Relaxed structures: Fd-3m Si(111) on Pnma SrGd2O4(001)

5 cells of Si(111) on 2 of SrGd2O4(001), with [1-21] along [010]; the film is strained by +4.7% and +3.8% in the plane and −1.7% along its normal. The learned potential PET-MAD placed the film on the substrate, for up to three pairs of terminations. DFT then relaxed up to 6 Å on each side of the interface, with the rest of the substrate held and the rest of the film rigid, and the same atoms of each slab alone.

The interface (Gd32H5O64Si80Sr16), relaxed in r2SCAN+rVV10:
197
Lattice="-6.9009 0 0 -3.4505 -10.0542 0 0 0 61.44" pbc="T T F"
O -6.037 -4.756 6.552
O -2.586 -4.756 6.552
O -7.763 -7.879 7.18
O -4.312 -7.879 7.18
Sr -6.038 -2.558 7.311
Sr -2.587 -2.558 7.311
Gd -7.763 -5.678 7.477
Gd -4.312 -5.678 7.477
Gd -9.488 -9.071 7.677
Gd -6.038 -9.071 7.677
O -4.313 -0.697 7.773
O -0.863 -0.697 7.773
O -7.763 -3.575 8.794
O -4.313 -3.575 8.794
O -6.039 -6.241 9.161
O -2.589 -6.241 9.161
O -9.489 -9.345 9.812
O -6.038 -9.345 9.812
Gd -6.038 -4.276 10.242
Gd -2.588 -4.276 10.242
Gd -4.313 -0.832 10.198
Gd -0.862 -0.832 10.198
Sr -7.764 -7.463 10.578
Sr -4.314 -7.463 10.578
O -6.038 -2.099 11.005
O -2.588 -2.099 11.005
O -7.763 -4.92 11.443
O -4.313 -4.92 11.443
O -7.763 -9.947 12.24
O -4.313 -9.947 12.24
O -6.038 -7.181 12.686
O -2.588 -7.181 12.686
Sr -4.313 -2.513 13.047
Sr -0.863 -2.513 13.047
Gd -9.489 -9.307 13.489
Gd -6.038 -9.307 13.489
Gd -7.763 -5.859 13.511
Gd -4.313 -5.859 13.511
O -6.038 -4.299 13.886
O -2.588 -4.299 13.886
O -6.038 -1.311 14.621
O -2.588 -1.311 14.621
O -7.763 -8.743 15.053
O -4.313 -8.743 15.053
O -7.763 -5.755 15.788
O -4.313 -5.755 15.788
Gd -6.038 -4.195 16.163
Gd -2.588 -4.195 16.163
Gd -4.313 -0.748 16.185
Gd -0.863 -0.748 16.185
Sr -6.038 -7.541 16.627
Sr -2.588 -7.541 16.627
O -7.763 -2.873 16.988
O -4.313 -2.873 16.988
O -6.038 -0.107 17.433
O -2.588 -0.107 17.433
O -6.038 -5.135 18.231
O -2.588 -5.135 18.231
O -7.763 -7.9 18.676
O -4.313 -7.9 18.676
Sr -6.038 -2.514 19.037
Sr -2.588 -2.514 19.037
Gd -9.489 -9.222 19.501
Gd -6.038 -9.222 19.501
Gd -7.763 -5.775 19.479
Gd -4.313 -5.775 19.479
O -4.313 -0.728 19.876
O -0.863 -0.728 19.876
O -7.763 -3.716 20.611
O -4.313 -3.716 20.611
O -6.038 -6.338 21.043
O -2.588 -6.338 21.043
O -9.489 -9.326 21.778
O -6.038 -9.326 21.778
Gd -6.038 -4.28 22.175
Gd -2.588 -4.28 22.175
Gd -4.313 -0.832 22.153
Gd -0.863 -0.832 22.153
Sr -7.763 -7.54 22.617
Sr -4.313 -7.54 22.617
O -6.038 -2.154 22.978
O -2.588 -2.154 22.978
O -7.763 -4.92 23.424
O -4.313 -4.92 23.424
O -7.751 -9.907 24.187
O -4.323 -9.905 24.185
O -6.036 -7.15 24.642
O -2.586 -7.157 24.671
Sr -7.767 -2.529 25.162
Sr -4.303 -2.527 25.153
Gd -9.488 -9.304 25.376
Gd -6.036 -9.271 25.426
Gd -7.758 -5.839 25.462
Gd -4.314 -5.837 25.462
O -2.588 -4.321 25.838
O -6.031 -4.33 25.857
O -6.033 -1.101 26.615
O -2.588 -1.135 26.593
O -7.76 -8.77 27.039
O -4.32 -8.783 27.05
O -7.777 -5.864 27.775
O -4.294 -5.863 27.778
O -7.766 -2.937 27.906
O -4.299 -2.932 27.961
Gd -6.034 -4.213 28.116
Gd -2.581 -4.226 28.122
Gd -4.296 -0.786 28.101
Gd -0.874 -0.799 28.113
Sr -2.591 -7.548 28.273
Sr -6.045 -7.517 28.54
O -6.042 -9.827 29.5
O -6.031 -0.899 29.593
Si -5.972 -5.402 31.084
Si -2.504 -3.42 31.145
Si -5.977 -9.586 31.183
Si -5.98 -1.293 31.223
Si -9.373 -7.429 31.332
Si -4.826 -7.437 31.846
Si -4.81 -3.401 31.842
Si -8.245 -5.395 31.895
Si -8.249 -9.417 32.027
Si -1.366 -1.478 31.981
Si -4.833 -7.45 34.237
Si -4.831 -3.396 34.229
Si -8.279 -5.418 34.277
Si -1.357 -1.404 34.324
Si -8.243 -9.446 34.359
Si -3.668 -9.438 35.008
Si -7.122 -7.42 35.009
Si -3.692 -5.419 34.968
Si -7.118 -3.416 35.005
Si -3.665 -1.419 35.018
Si -3.671 -9.444 37.365
Si -7.122 -7.434 37.365
Si -3.671 -5.423 37.365
Si -7.122 -3.412 37.365
Si -3.671 -1.401 37.365
Si -5.974 -9.444 38.093
Si -9.425 -7.433 38.093
Si -5.974 -5.422 38.093
Si -2.524 -3.412 38.093
Si -5.974 -1.401 38.093
Si -5.971 -9.444 40.448
Si -9.422 -7.434 40.448
Si -5.971 -5.423 40.448
Si -2.521 -3.412 40.448
Si -5.971 -1.401 40.448
Si -8.275 -9.444 41.176
Si -4.824 -7.433 41.176
Si -8.275 -5.422 41.176
Si -4.824 -3.412 41.176
Si -1.374 -1.401 41.176
Si -8.272 -9.444 43.531
Si -4.821 -7.434 43.531
Si -8.272 -5.423 43.531
Si -4.821 -3.412 43.531
Si -1.371 -1.401 43.531
Si -3.674 -9.444 44.259
Si -7.125 -7.433 44.259
Si -3.674 -5.422 44.259
Si -7.125 -3.412 44.259
Si -3.674 -1.401 44.259
Si -3.671 -9.444 46.614
Si -7.122 -7.434 46.614
Si -3.671 -5.423 46.614
Si -7.122 -3.412 46.614
Si -3.671 -1.401 46.614
Si -5.974 -9.444 47.342
Si -9.425 -7.433 47.342
Si -5.974 -5.422 47.342
Si -2.524 -3.412 47.342
Si -5.974 -1.401 47.342
Si -5.984 -9.445 49.696
Si -9.434 -7.435 49.696
Si -5.984 -5.424 49.696
Si -2.534 -3.413 49.696
Si -5.984 -1.402 49.696
Si -8.291 -9.446 50.423
Si -4.84 -7.435 50.423
Si -8.291 -5.424 50.423
Si -4.84 -3.413 50.423
Si -1.39 -1.402 50.423
Si -8.293 -9.441 52.778
Si -4.843 -7.431 52.778
Si -8.293 -5.42 52.778
Si -4.843 -3.409 52.778
Si -1.392 -1.398 52.778
Si -3.696 -9.441 53.476
Si -7.146 -7.43 53.476
Si -3.696 -5.419 53.476
Si -7.146 -3.408 53.476
Si -3.696 -1.398 53.476
H -3.702 -9.442 54.972
H -7.153 -7.431 54.972
H -3.702 -5.42 54.972
H -7.153 -3.409 54.972
H -3.702 -1.399 54.972

The strained slab of Fd-3m Si(111) alone (H5Si80), relaxed in r2SCAN+rVV10:
85
Lattice="-6.9009 0 0 -3.4505 -10.0542 0 0 0 38.4" pbc="T T F"
Si -5.939 -9.463 7.412
Si -9.39 -7.451 7.412
Si -5.939 -5.44 7.41
Si -2.489 -3.429 7.41
Si -5.939 -1.418 7.411
Si -8.245 -9.461 7.932
Si -4.796 -7.45 7.93
Si -8.246 -5.44 7.93
Si -4.795 -3.429 7.93
Si -1.345 -1.419 7.932
Si -8.263 -9.459 10.319
Si -4.812 -7.447 10.316
Si -8.263 -5.437 10.316
Si -4.813 -3.427 10.317
Si -1.362 -1.414 10.319
Si -3.667 -9.457 11.037
Si -7.117 -7.447 11.037
Si -3.667 -5.437 11.037
Si -7.118 -3.426 11.037
Si -3.668 -1.416 11.037
Si -3.666 -9.459 13.405
Si -7.117 -7.449 13.405
Si -3.666 -5.438 13.405
Si -7.117 -3.427 13.405
Si -3.667 -1.416 13.405
Si -5.97 -9.459 14.133
Si -9.42 -7.448 14.133
Si -5.97 -5.437 14.133
Si -2.519 -3.427 14.133
Si -5.97 -1.416 14.133
Si -5.967 -9.459 16.488
Si -9.417 -7.449 16.488
Si -5.967 -5.438 16.488
Si -2.516 -3.427 16.488
Si -5.967 -1.416 16.488
Si -8.27 -9.459 17.217
Si -4.82 -7.448 17.217
Si -8.27 -5.437 17.217
Si -4.82 -3.427 17.217
Si -1.369 -1.416 17.217
Si -8.267 -9.459 19.571
Si -4.817 -7.449 19.571
Si -8.267 -5.438 19.571
Si -4.817 -3.427 19.571
Si -1.366 -1.416 19.571
Si -3.67 -9.459 20.3
Si -7.12 -7.448 20.3
Si -3.67 -5.437 20.3
Si -7.12 -3.427 20.3
Si -3.67 -1.416 20.3
Si -3.666 -9.459 22.654
Si -7.117 -7.449 22.654
Si -3.666 -5.438 22.654
Si -7.117 -3.427 22.654
Si -3.667 -1.416 22.654
Si -5.97 -9.459 23.383
Si -9.42 -7.448 23.383
Si -5.97 -5.437 23.383
Si -2.519 -3.427 23.383
Si -5.97 -1.416 23.383
Si -5.979 -9.461 25.736
Si -9.43 -7.45 25.736
Si -5.979 -5.439 25.736
Si -2.529 -3.428 25.736
Si -5.979 -1.417 25.736
Si -8.286 -9.461 26.464
Si -4.836 -7.45 26.464
Si -8.286 -5.439 26.464
Si -4.836 -3.428 26.464
Si -1.385 -1.417 26.464
Si -8.289 -9.457 28.819
Si -4.838 -7.446 28.819
Si -8.289 -5.435 28.819
Si -4.838 -3.424 28.819
Si -1.388 -1.413 28.819
Si -3.691 -9.456 29.517
Si -7.142 -7.445 29.517
Si -3.691 -5.434 29.517
Si -7.142 -3.424 29.517
Si -3.691 -1.413 29.517
H -3.698 -9.457 31.012
H -7.148 -7.446 31.012
H -3.698 -5.435 31.012
H -7.148 -3.424 31.012
H -3.698 -1.414 31.012
